Relaxed point defects in BiIn3S4 (Cc)

Each is one defect in a periodic cell, named by the atoms that it adds and removes. Nearby atoms may have rearranged, and its site needn't be the most stable one. Unless it was free, the lattice is the bulk crystal's, which may come from another functional.

One interstitial Al atom (AlBi6In18S24, charge +3), relaxed in r2SCAN+rVV10:
49
Lattice="4.866 -3.5739 8.4573 -1.8342 7.1478 8.5003 -8.5344 -3.5739 8.5433" pbc="T T T"
Bi -0.799 -0.785 4.025
S -1.931 -1.838 6.109
In 2.569 -2.723 6.494
In -4.283 0.777 6.689
S 1.146 -0.624 6.774
In -0.68 2.864 7.084
Bi -1.959 0.343 8.336
In 2.18 0.207 8.791
S -3.46 -1.993 9.2
S 0.301 4.209 9.554
S -6.518 0.523 9.783
In -5.149 2.687 9.85
S 0.332 -2.76 10.043
S 3.531 -1.386 10.342
S -2.854 1.707 10.435
S 0.416 0.627 10.598
In -1.917 4.076 10.782
In -4.872 -0.861 10.996
In -1.973 -2.976 11.164
S -6.499 -2.869 11.156
Al 1.421 -1.241 11.337
Bi -2.727 -0.756 12.916
S -4.64 -5.215 13.206
S -4.484 2.089 13.244
S 1.822 -1.164 13.507
In -5.89 -2.991 13.606
S -0.723 -4.373 13.743
S -0.548 2.685 13.712
S -7.294 -0.721 13.891
In -5.916 4.156 13.888
S -3.863 -2.141 14.823
In 0.71 0.83 14.892
In -2.897 -4.578 15.05
S 3.106 1.738 15.019
In -2.798 2.937 15.009
In -5.689 0.816 15.091
S -7.228 2.833 15.579
S -0.919 -0.849 15.792
Bi -3.843 -6.789 16.912
Bi -3.453 0.832 16.958
S 1.084 1.347 17.529
S -4.987 -1.499 17.879
In -6.814 2.991 18.069
S -4.732 1.879 18.979
In -0.154 2.509 19.41
In -6.785 -0.775 19.626
In -3.618 -2.906 19.824
S -1.682 0.59 19.834
Bi -4.557 -0.646 21.432

One interstitial Al atom (AlBi6In18S24, charge +1), loosely relaxed in r2SCAN+rVV10:
49
Lattice="4.866 -3.5739 8.4573 -1.8342 7.1478 8.5003 -8.5344 -3.5739 8.5433" pbc="T T T"
Bi -0.929 -0.576 4.076
S -1.951 -1.835 6.141
S 1.068 -0.585 6.355
In 2.559 -2.589 6.525
In -4.193 0.675 6.695
In -0.745 2.81 6.927
Bi -1.886 0.41 8.465
In 1.308 0.209 8.785
S -3.433 -2.041 9.179
S -6.452 0.636 9.648
S 0.308 4.18 9.589
In -5.019 2.804 9.692
S 0.369 -2.672 10.023
S 3.755 -1.537 10.544
S -2.805 1.781 10.505
In -4.872 -0.83 10.906
In -1.898 4.23 10.92
In -1.946 -2.992 11.135
S -6.436 -2.873 11.103
Al 1.618 -1.322 11.364
S 0.454 0.582 11.772
Bi -2.704 -0.67 12.85
S -4.489 -5.16 13.267
S -4.45 2.063 13.357
S 2.227 -1.753 13.486
In -5.804 -2.919 13.555
S -0.737 -4.413 13.777
S -7.312 -0.686 13.783
S -0.677 2.921 13.825
In -5.886 4.141 13.877
In 0.722 0.81 14.299
S -3.812 -2.021 14.803
S 3.014 1.629 14.886
In -5.799 0.819 15.083
In -2.876 -4.46 15.166
In -2.829 2.92 15.271
S -0.693 -0.798 15.565
S -7.28 2.85 15.59
Bi -3.899 -6.613 17.026
Bi -3.628 0.53 16.958
S 1.097 1.412 17.537
S -5.259 -1.717 17.761
In -6.776 2.913 18.079
S -4.687 1.803 18.983
In -0.213 2.481 19.407
In -3.659 -2.819 19.603
In -6.772 -0.807 19.617
S -1.674 0.495 19.814
Bi -4.532 -0.623 21.388

One interstitial Al atom (AlBi6In18S24, charge +2, atomic moments summing to 0.6 μB), relaxed in r2SCAN+rVV10:
49
Lattice="4.866 -3.5739 8.4573 -1.8342 7.1478 8.5003 -8.5344 -3.5739 8.5433" pbc="T T T"
Bi -0.88 -0.636 4.159
S -1.918 -1.919 6.199
S 1.146 -0.631 6.594
In 2.595 -2.666 6.66
In -4.317 0.734 6.672
In -0.818 2.845 6.734
Bi -2.096 0.119 8.438
In 0.888 1.049 8.498
S -3.455 -2.035 9.227
S -6.438 0.649 9.611
In -4.982 2.809 9.717
S 0.3 4.175 9.656
S 0.411 -2.69 9.973
S -2.789 1.723 10.465
S 3.842 -1.581 10.602
In -4.939 -0.822 10.955
In -1.906 4.182 10.968
In -1.872 -2.958 11.208
S -6.388 -2.912 11.167
Al 1.681 -1.314 11.265
S 0.491 0.6 11.516
Bi -2.742 -0.617 12.819
S -4.462 2.035 13.345
S -4.49 -5.223 13.356
S 2.124 -1.704 13.458
In -5.813 -2.997 13.638
S -7.27 -0.698 13.692
S -0.756 -4.436 13.775
S -0.616 2.895 13.811
In -5.875 4.137 13.904
In 0.748 0.736 14.116
S -3.805 -2.001 14.788
S 2.993 1.644 14.796
In -5.828 0.814 15.074
In -2.874 -4.441 15.234
In -2.776 2.775 15.214
S -0.696 -0.714 15.561
S -7.273 2.859 15.627
Bi -3.684 0.46 16.978
Bi -3.819 -6.611 17.089
S 1.191 1.393 17.58
S -5.345 -1.834 17.763
In -6.816 2.821 18.134
S -4.657 1.855 18.991
In -0.125 2.505 19.406
In -3.609 -2.84 19.649
In -6.715 -0.747 19.663
S -1.616 0.547 19.828
Bi -4.467 -0.544 21.387

One interstitial Fe atom (Bi6FeIn18S24, charge +2, atomic moments summing to 3.7 μB), loosely relaxed in r2SCAN+rVV10:
49
Lattice="4.866 -3.5739 8.4573 -1.8342 7.1478 8.5003 -8.5344 -3.5739 8.5433" pbc="T T T"
Bi -0.809 -0.408 4.137
S -1.998 -1.89 6.009
In -1.037 2.894 6.597
In -4.05 0.803 6.707
In 2.482 -2.745 6.778
S 0.885 -0.831 7.386
Fe -1.129 -2.056 8.109
Bi -1.807 0.902 8.601
S -3.184 -2.109 9.211
S -6.356 0.737 9.546
In -4.992 2.988 9.586
In 1.709 -0.621 9.843
S 0.217 -2.827 9.95
S 3.931 -1.692 10.515
S -2.87 2.079 10.648
In -4.793 -0.719 10.829
In 1.795 -4.511 10.918
In -1.838 4.468 10.872
S -6.296 -2.739 11.108
S 0.227 0.748 11.38
In -1.816 -3.095 11.475
Bi -2.698 -0.607 12.815
S 2.108 -1.556 13.33
S -4.874 -5.072 13.423
S -4.576 1.906 13.471
In -5.972 -2.869 13.704
S -0.689 -4.358 13.874
S -7.364 -0.747 13.886
In 0.753 0.642 13.903
S -0.694 2.847 13.86
In -5.966 4.053 13.876
S 2.92 1.696 14.708
S -3.859 -1.898 14.754
In -2.934 -4.331 15.138
In -2.802 2.593 15.211
In -5.924 0.754 15.308
S -0.675 -0.695 15.506
S -7.299 2.887 15.662
Bi -3.689 -6.576 16.956
Bi -3.677 0.457 17.117
S 1.2 1.588 17.524
S -5.487 -2.108 17.651
S -8.193 0.735 18.098
In -6.71 2.925 18.163
S -4.665 1.82 19.14
In -3.664 -2.833 19.365
In -6.809 -0.83 19.455
S -1.517 0.658 19.829
Bi -4.529 -0.637 21.224

One interstitial Fe atom (Bi6FeIn18S24, charge +4, atomic moments summing to 3.7 μB), loosely relaxed in r2SCAN+rVV10:
49
Lattice="4.866 -3.5739 8.4573 -1.8342 7.1478 8.5003 -8.5344 -3.5739 8.5433" pbc="T T T"
Bi -0.969 -0.653 4.089
S -1.929 -1.927 6.18
In 2.591 -2.448 6.595
In -4.086 0.817 6.607
In -0.948 2.717 6.798
S 1.307 -0.347 7.116
Bi -1.904 0.413 8.429
S -3.463 -2.108 9.125
S 0.182 4.344 9.442
S 0.195 -2.843 9.475
In 1.64 -0.662 9.609
S -6.298 0.545 9.6
In -5.118 2.848 9.744
S 3.726 -1.98 10.226
S -2.855 1.914 10.397
In -2.062 4.373 10.66
In 1.555 -4.384 10.848
In -4.625 -0.767 10.899
In -1.821 -2.832 11.04
In -7.976 -0.329 11.234
S -6.397 -2.679 11.284
S 0.277 0.582 11.274
In 0.962 3.03 11.413
Fe 2.231 0.424 12.612
Bi -2.53 -0.583 12.858
S -4.564 -4.895 13.31
S 2.285 -1.7 13.283
S -4.593 2.06 13.269
S -0.672 -4.272 13.716
In -5.868 -2.733 13.812
S -7.418 -0.634 13.757
S -0.646 3.009 13.824
In -5.938 4.229 13.816
S 3.087 1.548 14.468
S -3.754 -1.847 14.842
In 0.659 1.13 14.915
In -5.934 0.978 15.101
In -2.944 2.794 15.121
In -2.761 -4.269 15.236
S -7.405 2.984 15.488
S -0.702 -0.784 15.643
Bi -3.635 -6.711 16.745
Bi -3.716 0.456 16.901
S 1.015 1.623 17.424
In -6.925 3.045 18.029
S -4.757 1.921 18.876
S -4.886 -2.209 19.353
S -1.678 0.664 19.742
Bi -4.9 0.055 20.837

One interstitial Fe atom (Bi6FeIn18S24, atomic moments summing to 2.2 μB), loosely relaxed in r2SCAN+rVV10:
49
Lattice="4.866 -3.5739 8.4573 -1.8342 7.1478 8.5003 -8.5344 -3.5739 8.5433" pbc="T T T"
Bi -0.903 -0.621 4.287
S -1.862 -1.905 6.361
In -4.065 0.969 6.71
In -0.952 2.689 6.654
S 1.353 -0.716 6.91
Bi -1.851 0.518 8.502
S -3.695 -2.05 9.189
S 0.24 -2.785 9.517
In 1.691 -0.614 9.525
S -6.523 0.725 9.613
S 0.186 4.295 9.604
In -5.173 3.068 9.672
S 3.774 -1.773 10.448
S -2.889 1.905 10.474
In 1.653 -4.272 10.986
In -1.877 -2.585 10.969
In -5.053 -0.812 10.958
In -1.969 4.285 10.989
S 0.308 0.708 11.232
S -6.444 -2.909 11.417
Fe -2.003 -4.97 12.297
Bi -2.779 -0.288 12.679
S 2.144 -1.601 13.292
S -4.614 2.174 13.323
S -4.195 -5.032 13.425
In 0.794 0.594 13.748
S -0.58 2.878 13.724
S -7.335 -0.738 13.842
In -5.78 -2.905 13.893
In -5.902 4.279 14.073
S -0.753 -4.311 14.176
S -3.688 -1.806 14.699
S 2.904 1.521 14.8
In 0.941 4.378 15.014
In -5.91 0.881 15.094
In -2.744 2.772 15.148
S -0.644 -0.595 15.419
S -7.373 2.879 15.61
In -2.858 -4.167 15.699
Bi -3.662 0.422 16.841
Bi -3.714 -6.74 17.029
S -5.462 -2.019 17.622
S 1.121 1.638 17.685
In -6.929 2.961 18.162
S -4.82 1.742 18.824
In -3.802 -2.973 19.447
In -6.792 -0.772 19.416
S -1.844 0.991 20.093
Bi -4.561 -0.814 21.313

One interstitial Fe atom (Bi6FeIn18S24, charge -2), loosely relaxed in r2SCAN+rVV10:
49
Lattice="4.866 -3.5739 8.4573 -1.8342 7.1478 8.5003 -8.5344 -3.5739 8.5433" pbc="T T T"
Bi -0.927 -0.299 4.061
S -1.756 -1.68 6.268
S 0.684 0.016 6.473
In -3.891 0.704 6.728
In -0.654 2.636 6.718
In 2.301 -2.594 6.873
Fe 0.022 -1.665 7.688
Bi -1.689 0.541 8.613
S -3.735 -1.982 9.134
In 1.57 -0.6 9.456
S -6.511 0.759 9.606
S 0.199 4.293 9.626
S -0.038 -2.89 9.67
In -5.004 2.948 9.682
S 3.78 -1.623 10.395
S -2.872 1.906 10.596
In -5.058 -0.761 10.941
In 1.524 -4.437 10.954
In -2.127 -2.824 11.017
In 1.599 2.692 10.956
In -1.96 4.334 11.08
S -6.45 -2.853 11.29
S 0.343 0.552 11.464
Bi -2.776 -0.495 12.764
S -4.72 -5.178 13.529
S 2.334 -1.585 13.458
S -4.265 2.186 13.597
S -7.147 -0.514 13.737
In -5.819 -2.893 13.763
S -0.602 -4.348 13.888
S -0.521 2.726 13.881
In 0.906 0.6 13.995
In -5.758 4.234 14.01
S -3.715 -1.939 14.766
S 3.07 1.576 14.802
In -2.83 -4.416 15.199
In -5.714 0.876 15.22
In -2.527 2.928 15.472
S -0.515 -0.808 15.552
S -7.268 2.859 15.568
Bi -3.764 -6.652 16.959
Bi -3.569 0.63 17.121
S -5.637 -1.995 17.579
S 1.104 1.578 17.638
In -6.923 2.959 18.109
S -4.816 1.882 19.08
In -3.871 -2.784 19.357
S -1.594 0.543 19.919
Bi -4.647 -0.628 21.265

One interstitial Fe atom (Bi6FeIn18S24, charge -1, atomic moments summing to 2.9 μB), loosely relaxed in r2SCAN+rVV10:
49
Lattice="4.866 -3.5739 8.4573 -1.8342 7.1478 8.5003 -8.5344 -3.5739 8.5433" pbc="T T T"
Bi -0.899 -0.666 4.289
S -1.857 -1.91 6.39
In -0.966 2.66 6.643
In -4.133 1.021 6.718
S 1.355 -0.713 6.906
Bi -1.913 0.524 8.513
S -3.673 -2.063 9.206
S 0.244 -2.802 9.53
In 1.72 -0.63 9.483
S -6.551 0.686 9.622
S 0.218 4.281 9.644
S 3.751 -1.844 10.427
S -2.914 1.908 10.493
In 1.66 -4.3 10.993
In -1.855 -2.572 11.003
In -5.058 -0.81 10.96
In -1.953 4.242 11.014
S 0.336 0.725 11.143
S -6.471 -2.91 11.395
Fe -2.013 -4.929 12.364
Bi -2.766 -0.232 12.647
S 2.147 -1.648 13.279
S -4.251 -5.03 13.373
S -4.637 2.188 13.36
In 0.819 0.577 13.624
S -0.586 2.894 13.652
In -5.763 -2.91 13.868
S -7.331 -0.747 13.866
In -5.931 4.311 14.161
S -0.816 -4.299 14.302
S -3.692 -1.771 14.666
S 2.89 1.494 14.757
In 0.945 4.376 14.958
In -5.872 0.845 15.146
In -2.732 2.767 15.107
S -0.688 -0.519 15.23
S -7.37 2.84 15.654
In -2.96 -4.089 15.817
Bi -3.568 0.46 16.879
Bi -3.735 -6.808 16.995
S -5.408 -2.031 17.606
S 1.206 1.689 17.681
In -0.399 -0.436 18.044
In -6.911 2.948 18.197
S -4.769 1.776 18.849
In -6.707 -0.768 19.403
In -3.803 -3.043 19.455
S -1.88 1.04 20.229
Bi -4.489 -0.842 21.316

One interstitial Fe atom (Bi6FeIn18S24, charge +1, atomic moments summing to 2.9 μB), loosely relaxed in r2SCAN+rVV10:
49
Lattice="4.866 -3.5739 8.4573 -1.8342 7.1478 8.5003 -8.5344 -3.5739 8.5433" pbc="T T T"
Bi -0.872 -0.386 4.112
S -2.046 -1.778 6.025
In -1.02 2.89 6.602
In -4.047 0.781 6.703
In 2.577 -2.822 6.782
S 0.999 -0.829 7.265
Fe -1.08 -2.043 7.986
Bi -1.814 0.848 8.571
S -3.255 -2.095 9.211
S -6.345 0.712 9.591
In -4.981 2.966 9.618
S 0.202 -2.773 9.84
In 1.724 -0.612 9.789
S 3.941 -1.657 10.519
S -2.848 2.044 10.637
In 1.744 -4.477 10.864
In -4.829 -0.788 10.901
In -1.866 4.464 10.89
S -6.298 -2.82 11.238
In -1.878 -3.006 11.343
S 0.232 0.727 11.367
Bi -2.727 -0.618 12.873
S 2.108 -1.565 13.33
S -4.76 -5.135 13.444
S -4.558 1.982 13.483
S -0.702 -4.336 13.853
In -6.05 -3 13.909
S -7.354 -0.758 13.887
In 0.742 0.62 13.899
S -0.669 2.826 13.875
In -5.966 4.106 13.89
S 2.913 1.683 14.689
S -3.871 -1.943 14.803
In -2.9 -4.341 15.146
In -2.791 2.658 15.25
In -5.911 0.771 15.285
S -0.666 -0.722 15.528
S -7.314 2.884 15.651
Bi -3.615 -6.543 17.01
Bi -3.651 0.446 17.079
S 1.183 1.566 17.518
S -5.51 -2.092 17.663
S -8.219 0.75 18.101
In -6.716 2.948 18.163
S -4.648 1.823 19.102
In -3.662 -2.793 19.394
In -6.846 -0.827 19.447
S -1.527 0.665 19.815
Bi -4.567 -0.582 21.216

One interstitial Fe atom (Bi6FeIn18S24, charge +3, atomic moments summing to 4.4 μB), loosely relaxed in r2SCAN+rVV10:
49
Lattice="4.866 -3.5739 8.4573 -1.8342 7.1478 8.5003 -8.5344 -3.5739 8.5433" pbc="T T T"
Bi -0.784 -0.46 4.159
S -1.956 -1.863 6.065
In -4.159 0.877 6.642
In -1.016 2.89 6.582
In 2.467 -2.688 6.772
S 0.892 -0.821 7.51
Fe -1.094 -2.055 8.236
Bi -1.886 0.854 8.488
S -3.17 -2.127 9.233
S -6.37 0.758 9.532
In -4.989 2.987 9.609
In 1.693 -0.688 9.934
S 0.199 -2.866 10.064
S 3.942 -1.645 10.504
S -2.851 2.004 10.597
In -4.797 -0.717 10.779
In -1.816 4.412 10.9
In 1.816 -4.535 10.958
S -6.309 -2.737 11.04
S 0.247 0.766 11.348
In -1.863 -3.198 11.548
Bi -2.692 -0.63 12.761
S 2.102 -1.52 13.325
S -4.873 -5.035 13.416
S -4.487 1.909 13.464
In -5.905 -2.81 13.588
S -7.365 -0.744 13.82
S -0.661 2.903 13.804
S -0.723 -4.371 13.872
In 0.761 0.689 13.893
In -5.911 4.088 13.891
S -3.842 -1.876 14.747
S 2.93 1.694 14.751
In -2.953 -4.34 15.182
In -5.945 0.788 15.21
In -2.764 2.662 15.189
S -0.702 -0.604 15.502
S -7.279 2.906 15.627
Bi -3.718 -6.613 16.959
Bi -3.832 0.205 17.072
S 1.211 1.572 17.565
S -5.392 -1.982 17.692
S -8.218 0.712 18.055
In -6.732 2.876 18.143
S -4.689 1.744 19.072
In -3.627 -2.811 19.455
In -6.824 -0.774 19.486
S -1.518 0.646 19.865
Bi -4.564 -0.611 21.249

One interstitial N atom (Bi6In18NS24, charge -3), loosely relaxed in r2SCAN+rVV10:
49
Lattice="4.866 -3.5739 8.4573 -1.8342 7.1478 8.5003 -8.5344 -3.5739 8.5433" pbc="T T T"
Bi -0.955 -0.606 4.01
S -2.221 -1.893 5.927
In 2.235 -2.741 6.578
In -4.11 0.675 6.75
In -1.1 2.85 6.932
S 0.956 -0.556 6.979
N 2.885 -2.805 8.565
Bi -1.828 0.424 8.584
S -3.139 4.636 8.869
S -3.585 -2.021 9.266
In 1.976 -0.927 9.499
In -4.861 2.905 9.525
S 0.079 -2.71 9.612
S -6.331 0.724 9.582
S 0.361 4.204 9.71
S -2.807 1.725 10.654
S 4.18 -1.41 10.941
In -4.947 -0.829 10.989
In -1.809 4.15 11.044
In -1.853 -2.742 11.257
S 0.448 0.552 11.32
S -6.279 -2.915 11.531
Bi -2.857 -0.318 12.847
S -4.837 1.939 13.342
S 2.19 -1.743 13.486
In -6.325 4.105 13.529
S -4.661 -5.213 13.638
In 0.839 0.465 13.804
S -0.855 2.704 13.839
S -0.864 -4.246 13.85
In -6.016 -2.853 14.076
S -7.467 -0.659 14.06
S 2.921 1.669 14.571
S -3.832 -1.861 14.793
In -3.136 2.912 15.057
In -2.924 -4.242 15.325
S -0.676 -0.74 15.438
In -6.104 0.963 15.352
S -7.453 3.013 15.886
Bi -3.698 0.642 16.938
Bi -3.488 -6.322 17.409
S -5.401 -2.211 17.618
In -6.763 2.9 18.312
In 0.247 2.861 18.583
S -4.584 1.934 19.103
S -1.35 0.942 19.254
In -6.701 -0.973 19.433
In -3.568 -2.594 19.455
Bi -4.479 -0.452 21.236

One interstitial N atom (Bi6In18NS24, charge -1), loosely relaxed in r2SCAN+rVV10:
49
Lattice="4.866 -3.5739 8.4573 -1.8342 7.1478 8.5003 -8.5344 -3.5739 8.5433" pbc="T T T"
Bi -0.962 -0.504 4.078
S -2.077 -1.916 6.044
In 2.251 -2.752 6.636
In -1.066 2.824 6.723
In -4.103 0.728 6.834
S 0.941 -0.567 6.982
N 2.857 -2.766 8.636
Bi -1.777 0.598 8.583
S -3.374 4.749 8.963
S -3.703 -2.031 9.151
S 0.056 -2.788 9.498
In 1.965 -0.871 9.492
S -6.344 0.745 9.638
In -4.897 2.905 9.728
In 2.012 -4.232 10.259
S -2.761 1.792 10.689
In -1.925 -2.786 10.962
S 4.166 -1.388 10.978
In -4.976 -0.855 11.007
In -1.805 4.289 10.979
S 0.439 0.516 11.278
S -6.267 -2.976 11.494
Bi -2.73 -0.552 12.755
S -4.786 1.97 13.329
S 2.115 -1.752 13.445
S -4.63 -5.24 13.677
In -6.067 4.195 13.735
In 0.754 0.472 13.825
S -0.782 2.717 13.794
S -0.785 -4.306 13.939
S -7.393 -0.717 13.979
In -5.992 -2.939 14.051
S 2.858 1.642 14.583
S -3.798 -1.912 14.753
In -3.017 2.836 15.037
In -2.89 -4.263 15.349
In -6.013 0.866 15.281
S -0.681 -0.737 15.529
S -7.416 2.951 15.592
Bi -3.676 0.657 16.996
Bi -3.516 -6.288 17.474
S -5.392 -2.168 17.584
S -8.166 0.677 18.098
In -6.794 2.924 18.156
S -4.662 1.929 19.094
In -6.78 -0.987 19.348
In -3.598 -2.555 19.481
S -1.425 0.877 19.639
Bi -4.64 -0.424 21.244

One interstitial N atom (Bi6In18NS24, charge +1), loosely relaxed in r2SCAN+rVV10:
49
Lattice="4.866 -3.5739 8.4573 -1.8342 7.1478 8.5003 -8.5344 -3.5739 8.5433" pbc="T T T"
N -1.907 -0.924 2.371
Bi -0.528 -0.744 4.072
S -1.854 -1.877 6.152
S 1.258 -0.709 6.885
In -4.251 1.005 6.919
In -0.657 2.948 7.059
Bi -1.822 0.525 8.339
S -3.922 -1.849 8.946
S 0.146 -2.713 9.39
In 1.753 -0.522 9.382
S -6.337 1.008 9.672
S -3.662 4.979 9.758
S 3.832 -1.509 10.42
S -2.68 1.652 10.547
In -2.101 -2.631 10.56
In -5.006 2.979 10.651
In -5.07 -0.761 10.952
S 0.451 0.731 11.144
In -1.586 3.906 11.195
S -6.461 -2.893 11.317
In 1.055 -3.772 11.438
Bi -2.689 -0.585 12.629
S 1.932 -2.128 13.159
S -4.607 2.21 13.196
S -4.52 -5.176 13.284
In 0.89 0.28 13.547
S -0.572 2.764 13.642
In -5.81 -2.959 13.842
S -7.288 -0.754 13.89
S -0.731 -4.225 14.117
In -5.965 4.363 14.1
S 2.897 1.406 14.566
S -3.676 -1.968 14.689
In -5.773 0.835 15.04
In -2.713 2.896 15
In 0.831 4.313 15.005
In -2.954 -4.411 15.187
S -0.538 -0.402 15.411
S -7.354 2.799 15.517
Bi -3.529 0.711 16.826
Bi -3.761 -6.573 17.048
S -5.407 -1.897 17.443
S -8.238 0.658 18.01
In -6.93 3.017 18.025
S -4.728 2.051 18.774
In -3.748 -2.719 19.255
In -6.618 -0.755 19.34
S -1.853 1.029 20.119
Bi -4.454 -0.672 21.266

One interstitial N atom (Bi6In18NS24, charge +3), loosely relaxed in r2SCAN+rVV10:
49
Lattice="4.866 -3.5739 8.4573 -1.8342 7.1478 8.5003 -8.5344 -3.5739 8.5433" pbc="T T T"
Bi -0.812 -0.672 4.221
S -2.019 -1.954 6.132
In -3.881 0.752 6.643
In -1.03 2.848 6.588
S 1.211 -0.742 7.03
Bi -1.688 0.656 8.479
S -3.278 4.8 8.832
Bi -8.304 -3.231 8.974
S -3.788 -1.993 9.012
S 0.29 -2.693 9.496
S -6.571 0.629 9.488
In 1.701 -0.49 9.637
In -5.078 3.011 9.572
S -2.92 1.913 10.439
S 3.911 -1.554 10.501
In 1.844 -4.134 10.83
In -1.952 -2.642 10.77
In -5.093 -0.95 10.898
In -1.818 4.224 10.997
S 0.264 0.784 11.331
S -6.234 -3.137 11.564
Bi -2.807 -0.393 12.554
S 2.148 -1.604 13.24
S -4.769 2.001 13.254
S -7.405 -0.665 13.813
In 0.777 0.52 13.814
In -6.033 4.198 13.784
S -0.678 -4.234 13.9
S -0.699 2.779 13.856
In -6.081 -2.794 14.086
S -3.86 -1.773 14.595
S 2.902 1.658 14.618
In -3.002 2.758 14.973
S -3.942 -5.586 15.22
In -5.997 0.877 15.205
In -2.426 -3.573 15.53
S -0.644 -0.822 15.5
S -7.429 2.935 15.54
In 0.301 4.052 15.699
Bi -3.711 0.68 16.979
N 1.238 2.902 17.371
S -5.537 -1.955 17.587
S -8.226 0.758 18.094
In -6.722 2.907 18.082
S -4.594 2.03 19.07
In -3.823 -2.685 19.417
In -6.801 -0.75 19.463
S -1.47 0.915 19.635
Bi -4.547 -0.473 21.29

One interstitial N atom (Bi6In18NS24, charge -2, atomic moments summing to 0.7 μB), loosely relaxed in r2SCAN+rVV10:
49
Lattice="4.866 -3.5739 8.4573 -1.8342 7.1478 8.5003 -8.5344 -3.5739 8.5433" pbc="T T T"
Bi -0.905 -0.491 4.305
S -1.886 -1.93 6.308
In 2.605 -2.673 6.66
In -4.075 0.917 6.717
In -1.019 2.878 6.654
S 1.169 -0.629 7.119
Bi -1.778 0.623 8.477
S -3.568 -1.966 9.172
S 0.244 -2.879 9.649
S -6.35 0.816 9.722
In -4.974 3.008 9.732
In 1.744 -0.823 9.808
S -2.76 1.978 10.529
S 3.917 -2 10.593
In 1.73 -4.38 10.985
In -4.9 -0.778 10.951
In -1.913 -2.809 11.057
In -1.861 4.402 11.052
S 0.377 0.796 11.217
S -6.327 -2.808 11.357
Bi -2.694 -0.471 12.773
S 2.085 -1.5 13.311
S -4.555 2.039 13.347
S -4.515 -5.011 13.497
S -7.383 -0.71 13.802
In 0.771 0.733 13.806
S -0.636 2.941 13.768
S -0.66 -4.271 13.946
In -5.858 4.26 13.938
In -5.913 -2.914 13.986
S 2.949 1.7 14.611
S -3.713 -1.82 14.796
In -5.943 0.906 15.106
In -2.795 2.731 15.342
In -2.825 -4.287 15.421
S -0.58 -0.566 15.557
S -7.324 2.975 15.566
Bi -3.679 -6.738 16.993
Bi -3.913 0.224 17.024
N -5.658 -1.274 17.49
S -4.978 -2.763 17.652
S 1.226 1.594 17.669
S -8.326 0.875 18.101
In -6.805 3.039 18.139
S -4.682 1.944 18.994
In -6.774 -0.709 19.259
In -3.575 -2.916 19.845
S -1.572 0.742 19.879
Bi -4.635 -0.365 21.143

One interstitial N atom (Bi6In18NS24, atomic moments summing to 0.7 μB), loosely relaxed in r2SCAN+rVV10:
49
Lattice="4.866 -3.5739 8.4573 -1.8342 7.1478 8.5003 -8.5344 -3.5739 8.5433" pbc="T T T"
Bi -1.087 -0.57 4.04
S -2.109 -1.908 6.061
In 2.212 -2.707 6.579
In -1.006 2.834 6.731
S 0.89 -0.531 6.829
In -4.058 0.696 6.871
N 2.813 -2.715 8.586
Bi -1.696 0.616 8.591
S -3.707 -2.03 9.136
S -3.25 4.847 9.177
S -0.02 -2.734 9.412
In 1.96 -0.867 9.475
S -6.334 0.783 9.651
In -4.864 2.946 9.773
In 1.876 -4.184 10.132
S -2.746 1.784 10.681
In -1.958 -2.796 10.958
S 4.146 -1.426 10.982
In -4.983 -0.85 10.98
In -1.678 4.16 11.186
S 0.458 0.478 11.305
S -6.292 -2.967 11.455
Bi -2.744 -0.583 12.755
S -4.812 2.016 13.293
S 2.177 -1.819 13.467
S -4.609 -5.228 13.675
S -0.804 2.727 13.749
In 0.804 0.445 13.812
In -6.11 4.217 13.759
S -7.383 -0.687 13.93
S -0.781 -4.283 13.967
In -5.968 -2.918 13.988
S 2.852 1.63 14.629
S -3.79 -1.917 14.77
In -3.035 2.819 15.017
In -6.003 0.88 15.244
In -2.886 -4.282 15.389
S -0.558 -0.694 15.599
S -7.445 2.929 15.619
Bi -3.677 0.62 16.977
Bi -3.565 -6.309 17.453
S -5.402 -2.202 17.577
S -8.176 0.65 18.175
In -6.799 2.922 18.158
S -4.66 1.913 19.072
In -6.761 -1.02 19.356
In -3.591 -2.587 19.507
S -1.419 0.935 19.632
Bi -4.67 -0.45 21.239

One interstitial N atom (Bi6In18NS24, charge +2, atomic moments summing to 0.7 μB), loosely relaxed in r2SCAN+rVV10:
49
Lattice="4.866 -3.5739 8.4573 -1.8342 7.1478 8.5003 -8.5344 -3.5739 8.5433" pbc="T T T"
N -1.993 -0.972 2.472
Bi -0.485 -0.615 4.127
S -1.843 -1.844 6.106
S 1.248 -0.702 6.841
In -4.272 1.041 6.923
In -0.655 2.943 7.071
Bi -1.862 0.572 8.373
S -3.915 -1.856 8.914
S 0.167 -2.743 9.406
In 1.738 -0.55 9.364
S -6.35 0.986 9.64
S -3.607 4.959 9.941
S 3.813 -1.592 10.372
In -2.105 -2.618 10.536
S -2.686 1.828 10.537
In -5.083 2.895 10.738
In -5.056 -0.769 10.922
S 0.427 0.724 11.114
S -6.476 -2.881 11.299
In -1.426 3.97 11.374
In 0.943 -3.78 11.527
Bi -2.685 -0.567 12.609
S -4.523 -5.16 13.223
S 1.967 -2.134 13.16
S -4.617 2.19 13.23
In 0.919 0.241 13.494
S -0.578 2.766 13.63
In -5.801 -2.938 13.815
S -7.3 -0.757 13.899
S -0.695 -4.208 14.065
In -5.966 4.35 14.122
S -3.669 -1.937 14.649
S 2.877 1.38 14.579
In -2.713 2.921 15.014
In 0.843 4.34 14.959
In -2.946 -4.381 15.09
In -5.788 0.816 15.073
S -0.581 -0.382 15.323
S -7.369 2.794 15.526
Bi -3.524 0.727 16.84
Bi -3.708 -6.544 16.955
S -5.379 -1.955 17.43
S -8.224 0.656 18.041
In -6.925 3.011 18.031
S -4.719 2.057 18.78
In -3.752 -2.794 19.264
In -6.584 -0.787 19.31
S -1.884 0.975 20.122
Bi -4.452 -0.736 21.269
